Relaxed point defects in PbCaBi4Nb4O18 (Cm)

Each is one defect in a periodic cell, named by the atoms that it adds and removes. Nearby atoms may have rearranged, and its site needn't be the most stable one. Unless it was free, the lattice is the bulk crystal's, which may come from another functional.

One interstitial Pb atom (Bi16Ca4Nb16O72Pb5, charge +2), loosely relaxed in r2SCAN:
113
Lattice="-11.0685 0 -0.1305 -5.4998 0 11.0956 -2.7499 12.4864 5.5478" pbc="T T T"
Pb -11.004 0.041 -0.081
Pb -5.476 0.04 -0.037
O -7.119 1.658 1.361
O -1.612 1.629 1.474
O -5.047 0.03 2.419
O -10.63 0.072 2.365
O -11.404 3.98 2.465
Nb -10.976 2.123 2.634
O -5.876 3.955 2.608
Nb -5.436 2.082 2.71
Ca -8.24 0.084 2.86
Ca -2.688 0.069 2.969
Bi -8.06 4.962 3.07
Bi -2.559 4.972 3.08
O -3.849 2.147 3.72
O -9.388 2.216 3.671
O -12.252 1.703 4.019
O -6.721 1.652 4.057
O -12.308 6.284 4.126
O -9.592 6.233 4.161
O -6.779 6.258 4.315
O -4.008 6.23 4.35
O -13.418 3.977 5.1
O -7.729 3.937 5.217
Nb -11.031 10.478 5.191
O -8.545 0.08 5.252
O -10.564 8.64 5.273
O -3.009 0.067 5.36
Nb -13.767 2.144 5.413
O -5.021 8.587 5.396
Nb -5.465 10.388 5.435
Pb -10.952 0.072 5.55
Nb -8.226 2.132 5.488
Bi -11.115 4.928 5.464
Pb -5.423 0.016 5.576
Bi -5.532 4.984 5.837
Bi -13.841 7.425 5.758
Bi -8.291 7.388 5.811
O -9.903 2.358 6.431
O -12.611 10.333 6.398
O -7.129 10.319 6.424
O -4.391 2.28 6.454
O -9.467 5.857 6.742
O -12.607 1.837 6.906
O -12.415 6.088 6.881
O -9.918 10.892 6.882
O -7.087 1.705 6.96
O -4.352 10.951 6.96
O -4.077 6.203 7.142
O -6.778 6.283 7.094
Pb -11.017 9.092 7.9
O -5.007 0.035 7.991
O -10.578 0.131 7.988
O -14.086 8.636 7.99
O -8.576 8.589 8.013
Nb -13.891 10.496 8.125
Nb -10.894 2.181 8.241
O -5.692 3.967 8.166
Nb -8.108 10.427 8.194
Ca -13.662 0.121 8.268
Nb -5.372 2.044 8.27
O -11.23 4.109 8.281
Ca -8.191 0.055 8.401
Bi -13.774 4.877 8.612
Bi -10.732 6.259 8.55
Bi -5.311 7.472 8.597
Bi -7.743 4.73 8.697
O -14.841 2.181 9.147
O -9.296 2.244 9.238
O -12.228 10.532 9.238
O -6.596 10.386 9.305
O -9.535 10.815 9.528
O -6.672 1.648 9.618
O -12.199 1.783 9.606
O -15.067 10.903 9.559
O -15.085 6.231 9.738
O -12.478 6.118 9.895
O -6.7 6.253 9.857
O -9.342 5.738 10.146
O -14.069 0.054 10.635
O -8.54 0.072 10.761
O -7.555 3.84 10.833
O -16.068 8.588 10.802
O -10.648 8.593 10.786
O -13.509 3.962 10.868
Nb -13.771 2.113 10.998
Nb -16.511 10.379 10.983
Nb -10.974 10.395 10.996
Nb -8.211 2.069 11.084
Bi -16.578 4.962 11.35
Bi -8.357 7.334 11.338
Bi -13.814 7.434 11.263
Bi -11.151 4.849 11.594
O -15.471 2.221 11.916
O -9.891 2.356 11.999
O -7.147 10.25 12.016
O -12.665 10.325 11.972
O -15.364 10.892 12.437
O -15.174 6.262 12.52
O -9.839 10.882 12.479
O -6.894 6.261 12.605
O -9.701 6.186 12.703
O -12.424 6.299 12.659
O -8.621 8.531 13.679
O -14.123 8.575 13.666
Nb -8.235 10.341 13.745
Nb -13.687 10.372 13.702
Bi -16.313 7.519 13.997
Bi -10.809 7.477 14.17
O -17.667 10.328 14.664
O -12.113 10.381 14.794
O -14.983 10.937 15.071
O -9.466 10.86 15.164

One interstitial Pb atom (Bi16Ca4Nb16O72Pb5, charge +3, atomic moments summing to 0.9 μB), loosely relaxed in r2SCAN:
113
Lattice="-11.0685 0 -0.1305 -5.4998 0 11.0956 -2.7499 12.4864 5.5478" pbc="T T T"
Pb -11.007 0.044 -0.066
Pb -5.466 0.025 -0.033
O -7.112 1.656 1.365
O -1.599 1.651 1.463
O -5.038 0.02 2.431
O -10.625 0.059 2.377
O -11.409 3.985 2.503
Nb -10.967 2.127 2.636
O -5.869 3.965 2.58
Nb -5.431 2.094 2.71
Ca -8.235 0.082 2.862
Ca -2.653 0.074 2.961
Bi -2.579 4.979 3.045
Bi -8.066 4.971 3.074
O -9.385 2.218 3.68
O -3.844 2.151 3.72
O -12.244 1.688 4.015
O -6.713 1.671 4.061
O -12.314 6.276 4.106
O -9.59 6.244 4.174
O -4.008 6.238 4.324
O -6.778 6.27 4.3
O -13.38 3.969 5.075
O -8.529 0.079 5.244
O -7.744 3.952 5.232
Nb -11.038 10.451 5.214
O -2.997 0.064 5.35
Nb -13.76 2.136 5.41
Bi -11.158 4.889 5.379
O -10.543 8.626 5.363
O -4.995 8.584 5.389
Nb -5.453 10.391 5.437
Pb -10.947 0.071 5.536
Nb -8.222 2.136 5.492
Pb -5.416 0.033 5.583
Bi -5.552 4.99 5.825
Bi -13.883 7.442 5.761
Bi -8.301 7.424 5.809
O -9.895 2.342 6.439
O -12.599 10.292 6.428
O -7.115 10.317 6.427
O -4.374 2.288 6.461
O -9.516 5.89 6.78
O -12.601 1.825 6.903
O -12.408 6.045 6.854
O -9.931 10.883 6.919
O -7.076 1.712 6.966
O -4.332 10.933 6.964
O -4.091 6.199 7.137
O -6.803 6.281 7.085
O -4.998 0.04 8.006
O -10.577 0.115 8
O -14.106 8.61 7.994
O -8.547 8.602 7.996
Pb -10.907 9.092 7.964
Nb -13.87 10.468 8.126
Nb -10.892 2.15 8.242
O -5.686 3.979 8.172
Nb -8.067 10.452 8.213
Ca -13.659 0.119 8.285
Nb -5.373 2.057 8.277
O -11.25 4.081 8.297
Ca -8.183 0.065 8.413
Bi -10.849 6.199 8.445
Bi -13.852 4.818 8.643
Bi -5.315 7.469 8.608
Bi -7.765 4.758 8.675
O -14.831 2.192 9.149
O -9.292 2.222 9.236
O -12.186 10.492 9.23
O -6.554 10.375 9.306
O -9.504 10.786 9.545
O -6.66 1.68 9.641
O -12.197 1.753 9.61
O -15.031 10.888 9.574
O -12.476 6.125 9.828
O -15.105 6.208 9.763
O -6.718 6.254 9.859
O -9.416 5.857 9.998
O -14.065 0.041 10.659
O -8.531 0.066 10.771
O -7.651 3.891 10.844
O -13.486 3.958 10.838
O -16.049 8.587 10.826
O -10.606 8.605 10.857
Nb -13.761 2.097 11.004
Nb -16.492 10.39 10.993
Nb -10.964 10.411 11.024
Nb -8.218 2.085 11.084
Bi -16.625 4.978 11.343
Bi -8.394 7.4 11.328
Bi -13.857 7.469 11.297
Bi -11.164 4.855 11.568
O -15.456 2.222 11.925
O -9.901 2.332 11.996
O -12.66 10.333 11.973
O -7.13 10.266 12.021
O -15.357 10.906 12.45
O -15.199 6.257 12.527
O -9.829 10.92 12.491
O -9.7 6.192 12.648
O -12.438 6.287 12.629
O -6.904 6.294 12.611
O -8.635 8.549 13.625
O -14.115 8.567 13.603
Nb -13.685 10.372 13.709
Nb -8.226 10.358 13.749
Bi -16.339 7.503 13.98
Bi -10.813 7.48 14.148
O -17.672 10.297 14.693
O -12.111 10.361 14.801
O -14.981 10.894 15.092
O -9.458 10.863 15.167

One interstitial Pb atom (Bi16Ca4Nb16O72Pb5, charge +1, atomic moments summing to 0.9 μB), loosely relaxed in r2SCAN:
113
Lattice="-11.0685 0 -0.1305 -5.4998 0 11.0956 -2.7499 12.4864 5.5478" pbc="T T T"
Pb -11.008 0.02 -0.094
Pb -5.472 0.014 -0.035
O -7.126 1.662 1.369
O -1.613 1.631 1.478
O -5.048 0.048 2.433
O -10.613 0.085 2.376
O -11.413 3.978 2.464
Nb -10.97 2.116 2.636
O -5.887 3.954 2.597
Nb -5.429 2.074 2.714
Ca -8.23 0.08 2.866
Ca -2.686 0.055 2.959
Bi -8.055 4.95 3.072
Bi -2.559 4.96 3.075
O -9.381 2.235 3.67
O -3.839 2.165 3.716
O -12.243 1.703 4.024
O -6.712 1.661 4.067
O -12.311 6.28 4.118
O -9.597 6.232 4.155
O -4.008 6.225 4.341
O -6.782 6.256 4.311
O -13.407 3.976 5.091
O -7.723 3.94 5.213
Nb -11.028 10.467 5.163
O -8.542 0.104 5.254
O -10.568 8.628 5.28
O -3.006 0.086 5.359
Nb -13.767 2.139 5.416
O -5.021 8.57 5.378
Nb -5.455 10.379 5.376
Pb -10.949 0.048 5.532
Nb -8.232 2.13 5.496
Bi -11.123 4.923 5.457
Pb -5.424 0 5.563
Bi -5.539 4.976 5.838
Bi -13.85 7.423 5.756
Bi -8.297 7.387 5.807
O -9.904 2.378 6.434
O -12.599 10.341 6.442
O -4.391 2.295 6.45
O -7.096 10.337 6.479
O -9.468 5.852 6.736
O -12.613 1.846 6.914
O -12.414 6.088 6.871
O -9.899 10.888 6.911
O -7.091 1.713 6.968
O -4.345 10.951 6.962
O -4.08 6.198 7.135
O -6.783 6.28 7.088
Pb -11.039 9.114 7.895
O -4.999 0.049 7.994
O -10.579 0.151 7.998
O -14.098 8.621 7.997
O -8.579 8.569 8.021
Nb -13.903 10.489 8.079
Nb -10.893 2.176 8.245
O -5.697 3.969 8.16
Nb -8.116 10.409 8.168
Ca -13.665 0.112 8.261
Nb -5.37 2.04 8.27
O -11.243 4.115 8.288
Ca -8.199 0.041 8.387
Bi -10.734 6.271 8.537
Bi -13.761 4.858 8.623
Bi -5.303 7.466 8.594
Bi -7.747 4.727 8.698
O -14.837 2.191 9.143
O -9.292 2.262 9.238
O -6.618 10.398 9.339
O -12.24 10.525 9.291
O -6.666 1.65 9.622
O -12.195 1.78 9.614
O -9.52 10.83 9.553
O -15.053 10.933 9.568
O -15.082 6.22 9.736
O -12.476 6.123 9.889
O -6.696 6.246 9.853
O -9.347 5.744 10.135
O -14.074 0.063 10.646
O -8.543 0.086 10.758
O -7.556 3.841 10.83
O -13.501 3.956 10.85
O -16.053 8.579 10.784
O -10.632 8.572 10.816
Nb -16.49 10.377 10.935
Nb -13.773 2.1 11.003
Nb -10.967 10.38 10.963
Nb -8.212 2.064 11.086
Bi -16.586 4.955 11.345
Bi -8.371 7.338 11.34
Bi -13.818 7.431 11.258
Bi -11.156 4.841 11.585
O -15.472 2.236 11.914
O -9.89 2.365 11.998
O -12.605 10.342 12.037
O -7.083 10.26 12.066
O -15.34 10.903 12.432
O -15.182 6.26 12.512
O -9.824 10.906 12.471
O -12.433 6.289 12.649
O -6.899 6.256 12.601
O -9.706 6.178 12.694
O -8.641 8.521 13.655
O -14.139 8.563 13.655
Nb -8.255 10.339 13.706
Nb -13.722 10.368 13.676
Bi -16.319 7.512 13.987
Bi -10.808 7.477 14.165
O -17.721 10.329 14.72
O -12.157 10.389 14.842
O -14.994 10.953 15.084
O -9.469 10.882 15.174

O in place of one Ca atom (Bi16Ca3Nb16O73Pb4, charge +2), loosely relaxed in r2SCAN:
112
Lattice="-11.0685 0 -0.1305 -5.4998 0 11.0956 -2.7499 12.4864 5.5478" pbc="T T T"
Pb -5.463 0.016 0.032
O -9.882 2.213 0.88
O -4.297 2.211 0.97
O -6.963 1.711 1.262
O -1.475 1.583 1.468
O -5.843 3.924 2.549
Nb -10.861 2.21 2.626
O -11.426 3.969 2.55
Nb -5.509 2.074 2.709
Ca -2.729 0.016 2.841
Bi -8.061 5.035 3.055
Bi -2.537 4.981 3.079
O -3.771 2.12 3.693
O -9.344 2.4 3.696
O -12.012 1.416 4.075
O -6.689 1.73 4.156
O -12.331 6.261 4.215
O -9.541 6.235 4.265
O -3.989 6.211 4.3
O -6.77 6.285 4.315
O -13.256 3.86 5.125
O -10.581 8.571 5.189
O -5.01 8.575 5.26
O -8.964 0.061 5.392
Nb -2.731 2.071 5.438
Nb -8.261 2.172 5.446
O -7.827 3.994 5.415
Nb -5.552 10.365 5.386
Nb -10.991 10.414 5.457
Pb -5.467 0.026 5.58
Bi -13.855 7.391 5.665
Bi -11.114 4.968 5.793
Bi -5.638 5.01 5.881
Bi -8.397 7.496 5.873
O -9.923 2.363 6.438
O -12.678 10.172 6.412
O -4.275 2.243 6.524
O -7.064 10.206 6.495
O -12.519 1.476 6.734
O -9.698 10.724 6.798
O -7.094 1.592 6.895
O -12.457 6.229 6.98
O -4.298 10.791 7.023
O -9.678 6.191 7.058
O -4.147 6.235 7.089
O -6.909 6.293 7.116
O -10.553 0.01 7.791
Nb -13.891 10.272 8.027
O -13.121 12.419 8
O -7.814 12.47 7.985
O -11.443 3.943 8.055
O -5.886 3.929 8.093
O -8.628 8.552 8.129
Nb -10.945 2.129 8.18
Ca -13.732 0.005 8.314
Nb -5.44 2.103 8.268
O -14.053 8.485 8.304
Nb -8.255 10.403 8.254
O -11.753 11.936 8.292
Ca -8.2 0.042 8.386
Bi -13.587 4.955 8.569
Bi -8.061 4.98 8.645
Bi -5.313 7.439 8.645
Bi -10.84 7.455 8.597
O -12.018 10.662 8.982
O -14.953 2.154 9.21
O -6.51 10.333 9.225
O -9.407 2.099 9.289
O -12.293 1.61 9.489
O -6.715 1.612 9.63
O -14.791 11.004 9.647
O -9.427 10.803 9.702
O -15.107 6.177 9.785
O -12.31 6.225 9.797
O -9.551 6.217 9.856
O -6.768 6.266 9.876
O -16.045 8.598 10.744
O -5.784 12.481 10.746
O -13.345 3.902 10.759
O -7.778 3.898 10.846
O -10.783 8.617 10.758
Pb -16.477 0.019 10.959
Nb -13.706 2.065 10.973
Nb -5.513 10.388 10.981
Nb -11.016 10.455 10.981
Nb -8.177 2.078 11.099
Pb -13.863 12.473 11.147
Bi -16.623 5.037 11.271
Bi -13.879 7.467 11.306
Bi -11.13 4.972 11.395
Bi -8.358 7.47 11.423
O -12.771 10.249 11.839
O -7.079 10.249 12.04
O -15.312 11.01 12.303
O -9.904 10.899 12.444
O -15.191 6.201 12.558
O -9.679 6.207 12.615
O -12.429 6.264 12.589
O -6.916 6.275 12.618
O -14.167 8.542 13.554
O -8.652 8.566 13.6
O -7.796 12.472 13.56
Nb -13.759 10.361 13.671
Nb -8.169 10.389 13.824
Bi -16.322 7.515 14.143
Bi -10.796 7.487 14.164
O -17.685 10.281 14.741
O -12.141 10.351 14.759
O -15.022 10.839 15.024
O -9.456 10.865 15.172
O -16.811 12.45 16.233
O -11.24 12.459 16.404

O in place of one Ca atom (Bi16Ca3Nb16O73Pb4, charge -2), loosely relaxed in r2SCAN:
112
Lattice="-11.0685 0 -0.1305 -5.4998 0 11.0956 -2.7499 12.4864 5.5478" pbc="T T T"
O -6.999 1.699 1.258
O -1.551 1.67 1.391
O -10.918 0.039 2.231
O -5.87 3.929 2.507
O -11.395 4.033 2.477
Nb -10.955 2.24 2.601
Nb -5.457 2.061 2.685
Ca -2.612 0.001 2.873
Bi -8.032 4.988 3.101
Bi -2.527 5.029 3.117
O -3.832 2.171 3.693
O -9.457 2.301 3.73
O -12.255 1.682 3.955
O -6.672 1.726 4.099
O -12.295 6.275 4.232
O -9.529 6.233 4.261
O -3.99 6.229 4.323
O -6.746 6.268 4.29
O -13.344 3.937 5.227
O -10.601 8.574 5.22
O -7.789 3.916 5.297
O -5.029 8.547 5.267
Nb -13.766 2.105 5.351
Nb -8.232 2.054 5.411
Nb -10.985 10.424 5.434
Pb -10.94 0.016 5.461
Nb -5.456 10.388 5.495
Pb -8.204 12.485 5.542
Bi -11.121 5.022 5.819
Bi -13.891 7.506 5.802
Bi -5.607 5.004 5.874
Bi -8.377 7.529 5.882
O -9.894 2.242 6.423
O -4.375 2.239 6.447
O -7.118 10.232 6.426
O -12.681 10.277 6.379
O -12.641 1.613 6.828
O -9.761 10.793 6.806
O -7.08 1.639 6.914
O -9.677 6.227 7.044
O -12.429 6.293 7.024
O -4.334 10.776 6.964
O -4.143 6.217 7.096
O -6.911 6.293 7.06
O -10.57 0.005 7.946
O -5.03 0.004 7.996
O -11.411 3.937 8.023
O -14.141 8.5 7.976
O -8.6 8.547 8.033
O -7.76 12.484 7.968
O -5.853 3.959 8.083
Nb -10.95 2.091 8.172
Nb -5.414 2.115 8.22
Nb -13.627 10.357 8.185
Nb -8.212 10.411 8.224
Bi -13.54 4.971 8.596
Bi -8.011 5.007 8.64
O -12.531 12.045 8.604
Bi -10.809 7.519 8.684
Bi -5.209 7.546 8.658
O -14.929 2.184 9.172
O -9.389 2.181 9.24
O -6.582 10.316 9.235
O -12.168 9.726 9.364
O -12.267 1.635 9.521
O -14.964 10.83 9.51
O -6.719 1.639 9.581
O -9.448 10.703 9.635
O -15.027 6.242 9.776
O -12.264 6.251 9.829
O -6.704 6.279 9.848
O -9.477 6.216 9.866
O -14.079 0.013 10.659
O -16.044 8.576 10.722
O -13.326 3.917 10.754
O -7.753 3.931 10.813
O -5.78 12.474 10.765
Nb -16.513 10.411 10.902
Nb -11.013 10.358 10.939
O -11.259 12.44 10.921
Nb -13.726 2.065 10.989
Nb -8.201 2.105 11.016
O -10.469 8.506 10.988
Pb -8.263 12.456 11.111
Bi -16.624 5.061 11.269
Bi -11.111 4.966 11.441
Bi -13.854 7.509 11.364
Bi -8.371 7.509 11.425
O -15.403 2.24 11.958
O -9.837 2.26 11.992
O -12.663 10.249 11.975
O -7.103 10.218 12.005
O -15.385 10.876 12.381
O -15.188 6.236 12.541
O -9.803 10.806 12.47
O -9.638 6.188 12.645
O -12.423 6.262 12.6
O -6.882 6.277 12.646
O -14.154 8.553 13.582
O -8.574 8.503 13.674
Nb -13.701 10.396 13.727
Nb -8.183 10.356 13.77
Ca -16.474 12.483 13.86
Ca -10.928 12.455 13.889
Bi -16.308 7.513 14.134
Bi -10.77 7.513 14.198
O -17.668 10.337 14.709
O -12.127 10.317 14.772
O -15.014 10.859 15.079
O -9.457 10.829 15.153
O -11.263 12.481 16.314
Pb -19.232 12.483 16.431

O in place of one Ca atom (Bi16Ca3Nb16O73Pb4, charge -4), loosely relaxed in r2SCAN:
112
Lattice="-11.0685 0 -0.1305 -5.4998 0 11.0956 -2.7499 12.4864 5.5478" pbc="T T T"
Pb -10.914 -0.001 -0.08
Pb -5.488 0.001 -0.058
O -7.013 1.734 1.299
O -1.59 1.643 1.355
O -10.829 0.007 2.368
O -11.408 3.912 2.364
O -5.803 3.982 2.412
O -5.029 0.004 2.459
Nb -10.904 2.074 2.581
Nb -5.431 2.098 2.651
Ca -2.579 -0.001 2.849
Bi -2.499 5.005 3.061
Bi -8.052 4.801 3.245
O -3.757 2.183 3.62
O -9.406 2.24 3.704
O -12.241 1.732 3.96
O -6.495 2.038 4.173
O -12.278 6.236 4.191
O -9.544 6.169 4.241
O -6.752 6.175 4.284
O -3.973 6.218 4.253
O -2.961 0.003 5.189
O -13.362 3.974 5.19
O -5.036 8.561 5.245
Nb -8.222 1.707 5.342
O -7.862 3.852 5.313
O -10.607 8.522 5.262
Pb -5.386 0 5.445
Nb -2.713 2.157 5.434
Nb -10.926 10.389 5.412
Nb -5.452 10.4 5.436
Pb -11.208 0 5.527
Bi -13.926 7.442 5.74
Bi -11.093 5.015 5.824
Bi -5.747 4.836 5.881
Bi -8.405 7.509 5.865
O -9.939 2.291 6.386
O -4.376 2.281 6.408
O -12.651 10.315 6.357
O -7.109 10.252 6.372
O -7.004 1.575 6.841
O -12.665 1.663 6.814
O -9.767 10.759 6.852
O -4.337 10.849 6.901
O -9.7 6.24 7.036
O -6.936 6.248 7.042
O -12.481 6.263 6.97
O -4.17 6.18 7.075
O -4.933 0.005 7.949
O -14.155 8.579 7.917
O -5.923 3.901 8.049
O -8.547 8.508 7.956
Nb -10.911 2.131 8.089
O -11.407 3.974 8.06
Nb -13.655 10.414 8.125
Nb -5.399 2.064 8.211
Nb -8.183 10.388 8.197
Ca -8.19 0 8.354
Bi -13.55 5.014 8.545
Bi -8.07 5.027 8.629
Bi -5.25 7.483 8.609
Bi -10.804 7.673 8.779
O -14.915 2.209 9.149
O -9.349 2.151 9.158
O -6.506 10.314 9.164
O -12.16 10.257 9.254
O -12.258 1.727 9.546
O -14.993 10.766 9.503
O -6.695 1.603 9.568
O -15.026 6.251 9.737
O -9.236 10.449 9.729
O -12.293 6.319 9.785
O -9.503 6.309 9.831
O -6.724 6.27 9.802
O -10.525 12.484 9.867
O -14.023 0.007 10.651
O -8.579 0.004 10.72
O -16.115 8.517 10.727
O -7.785 3.924 10.783
O -13.351 3.968 10.802
O -10.615 8.639 10.856
Nb -10.967 10.765 10.89
Nb -13.679 2.099 10.961
Nb -8.203 2.083 10.985
Nb -5.462 10.335 10.978
Bi -16.675 5.039 11.293
Bi -11.161 4.975 11.413
Bi -13.842 7.475 11.374
Bi -8.496 7.642 11.422
O -11.734 12.482 11.783
O -15.4 2.183 11.904
O -9.86 2.245 11.92
O -12.685 10.184 11.94
O -7.124 10.214 11.956
O -15.415 10.822 12.359
O -9.754 10.911 12.393
O -15.237 6.23 12.515
O -9.687 6.238 12.59
O -12.449 6.251 12.583
O -6.925 6.304 12.62
O -14.165 8.513 13.611
O -8.666 8.585 13.6
Nb -13.658 10.356 13.636
O -13.588 12.481 13.602
Nb -8.152 10.418 13.756
Ca -16.347 12.485 13.886
Bi -16.296 7.475 14.094
Bi -10.828 7.45 14.169
O -17.669 10.29 14.7
O -12.101 10.332 14.711
O -15.013 10.761 15.099
O -9.447 10.886 15.116

O in place of one Ca atom (Bi16Ca3Nb16O73Pb4, charge +3, atomic moments summing to 0.9 μB), loosely relaxed in r2SCAN:
112
Lattice="-11.0685 0 -0.1305 -5.4998 0 11.0956 -2.7499 12.4864 5.5478" pbc="T T T"
Pb -5.47 0.015 0.05
O -9.89 2.227 0.883
O -4.287 2.215 0.982
O -6.974 1.704 1.262
O -1.451 1.577 1.475
Nb -10.874 2.264 2.617
O -5.852 3.922 2.562
O -11.428 4.007 2.594
Nb -5.514 2.078 2.718
Ca -2.723 0.017 2.836
Bi -8.064 5.034 3.027
Bi -2.557 4.99 3.046
O -3.769 2.127 3.693
O -9.341 2.398 3.69
O -11.983 1.396 4.057
O -6.682 1.714 4.167
O -12.355 6.267 4.207
O -9.555 6.226 4.259
O -4.009 6.201 4.293
O -6.787 6.283 4.316
O -13.237 3.852 5.124
O -10.581 8.555 5.203
O -5.025 8.576 5.247
O -8.977 0.04 5.355
Nb -2.735 2.076 5.431
Nb -8.267 2.173 5.449
O -7.815 3.983 5.425
Nb -5.57 10.362 5.388
Nb -10.986 10.39 5.45
Pb -11.124 0.006 5.618
Pb -5.47 0.028 5.593
Bi -13.864 7.387 5.634
Bi -11.124 4.965 5.77
Bi -8.401 7.484 5.845
Bi -5.645 5.007 5.857
O -9.918 2.358 6.446
O -12.678 10.174 6.429
O -4.269 2.252 6.532
O -7.084 10.203 6.492
O -12.515 1.473 6.727
O -9.737 10.748 6.814
O -7.096 1.579 6.903
O -12.455 6.23 6.965
O -4.32 10.782 7.03
O -9.663 6.179 7.058
O -4.145 6.227 7.085
O -6.9 6.291 7.118
O -10.539 0.016 7.789
Nb -13.928 10.235 8.008
O -13.007 12.411 7.971
O -7.811 12.469 7.991
O -11.446 3.934 8.068
O -5.91 3.919 8.111
O -8.64 8.562 8.143
Nb -10.94 2.127 8.197
Ca -13.723 0.008 8.318
Nb -5.431 2.108 8.264
O -14.06 8.463 8.326
Nb -8.256 10.406 8.272
Ca -8.196 0.039 8.411
O -11.776 11.963 8.369
Bi -13.588 4.969 8.538
Bi -8.084 4.974 8.623
Bi -5.347 7.428 8.603
Bi -10.832 7.457 8.578
O -11.997 10.679 8.933
O -14.953 2.174 9.209
O -6.51 10.331 9.229
O -9.391 2.099 9.295
O -12.296 1.604 9.499
O -14.745 11.024 9.631
O -6.674 1.561 9.664
O -9.427 10.824 9.716
O -15.132 6.177 9.774
O -12.324 6.234 9.791
O -9.564 6.214 9.856
O -6.79 6.271 9.867
O -16.02 8.611 10.747
O -10.774 8.631 10.727
O -5.784 12.481 10.743
O -13.355 3.914 10.773
O -7.769 3.887 10.842
Pb -16.495 0.025 10.932
Nb -13.708 2.088 10.972
Nb -5.51 10.386 10.985
Nb -11.005 10.457 11.023
Nb -8.177 2.077 11.106
Bi -16.619 5.05 11.234
Bi -13.887 7.47 11.28
Bi -11.129 4.989 11.371
Bi -8.357 7.471 11.409
O -12.751 10.225 11.86
O -7.063 10.23 12.054
O -15.296 11.019 12.297
O -15.183 6.2 12.546
O -9.898 10.889 12.478
O -9.671 6.205 12.611
O -12.42 6.273 12.588
O -6.91 6.283 12.609
O -14.168 8.549 13.58
O -8.667 8.565 13.622
O -7.774 12.459 13.58
Nb -13.757 10.362 13.677
Nb -8.151 10.377 13.84
Bi -16.328 7.502 14.119
Bi -10.809 7.491 14.151
O -17.669 10.24 14.743
O -12.125 10.373 14.751
O -15.021 10.847 15.037
O -9.409 10.893 15.224
O -16.878 12.446 16.218
O -11.243 12.457 16.422

O in place of one Ca atom (Bi16Ca3Nb16O73Pb4, charge +1, atomic moments summing to 0.9 μB), loosely relaxed in r2SCAN:
112
Lattice="-11.0685 0 -0.1305 -5.4998 0 11.0956 -2.7499 12.4864 5.5478" pbc="T T T"
Pb -5.476 0.011 0.035
O -9.893 2.204 0.881
O -4.3 2.215 0.953
O -6.981 1.693 1.261
O -1.48 1.574 1.426
O -5.859 3.934 2.514
O -11.402 4.006 2.526
Nb -10.911 2.227 2.62
Nb -5.494 2.08 2.71
Ca -2.723 0.019 2.868
Bi -8.053 5.022 3.065
Bi -2.534 4.977 3.076
O -3.827 2.132 3.705
O -9.416 2.339 3.743
O -12.179 1.535 3.974
O -6.693 1.756 4.143
O -12.334 6.266 4.214
O -9.539 6.237 4.261
O -3.986 6.207 4.293
O -6.756 6.278 4.3
O -13.295 3.893 5.14
O -10.578 8.57 5.197
O -5.017 8.57 5.247
Nb -13.77 2.079 5.343
O -7.809 3.991 5.384
Nb -5.559 10.366 5.359
Pb -10.985 0.008 5.497
O -8.669 0.033 5.453
Nb -8.235 2.154 5.452
Nb -10.992 10.419 5.464
Pb -5.455 0.029 5.58
Bi -13.859 7.399 5.659
Bi -11.116 4.97 5.804
Bi -5.636 4.999 5.875
Bi -8.403 7.512 5.872
O -9.914 2.301 6.432
O -12.669 10.196 6.42
O -4.328 2.246 6.493
O -7.069 10.211 6.478
O -12.583 1.577 6.794
O -9.722 10.75 6.809
O -7.079 1.655 6.931
O -12.46 6.23 6.968
O -9.673 6.191 7.049
O -4.306 10.808 6.981
O -4.144 6.23 7.084
O -6.904 6.293 7.109
O -10.568 0.004 7.841
O -11.412 3.941 8.044
Nb -13.931 10.261 8.016
O -7.809 12.471 7.986
O -5.862 3.953 8.121
O -8.637 8.547 8.094
O -13.173 12.425 8.084
Nb -10.949 2.111 8.183
O -14.057 8.466 8.245
Ca -13.72 0.009 8.311
Nb -5.418 2.119 8.253
Nb -8.242 10.404 8.264
Ca -8.184 0.041 8.365
O -11.827 11.95 8.384
Bi -13.573 4.961 8.565
Bi -8.07 4.978 8.635
Bi -5.32 7.447 8.628
Bi -10.819 7.479 8.619
O -12.095 10.68 9.055
O -14.922 2.158 9.192
O -6.556 10.328 9.242
O -9.382 2.118 9.267
O -12.267 1.619 9.518
O -6.684 1.6 9.631
O -14.93 10.902 9.569
O -9.422 10.765 9.701
O -15.107 6.18 9.773
O -12.309 6.234 9.8
O -9.532 6.22 9.846
O -6.769 6.269 9.866
O -10.733 8.594 10.725
O -13.348 3.906 10.771
O -7.773 3.898 10.833
O -16.079 8.57 10.758
O -5.799 12.485 10.783
Pb -16.505 0.019 10.956
Nb -13.717 2.065 10.983
Nb -10.98 10.444 11.025
Nb -5.487 10.38 11.015
Nb -8.186 2.077 11.064
Bi -16.624 5.039 11.267
Bi -13.887 7.47 11.317
Bi -11.135 4.97 11.399
Bi -8.354 7.479 11.425
O -12.727 10.231 11.862
O -7.115 10.242 12.022
O -15.356 10.92 12.352
O -15.192 6.206 12.548
O -9.879 10.815 12.502
O -9.679 6.21 12.612
O -12.434 6.266 12.588
O -6.914 6.276 12.611
O -14.158 8.546 13.558
O -8.617 8.539 13.641
O -7.783 12.468 13.553
Nb -13.768 10.381 13.667
Nb -8.144 10.373 13.823
Bi -16.313 7.521 14.14
Bi -10.79 7.498 14.165
O -17.644 10.277 14.726
O -12.118 10.334 14.738
O -14.992 10.837 15.058
O -9.42 10.866 15.186
O -16.82 12.453 16.213
O -11.255 12.46 16.356
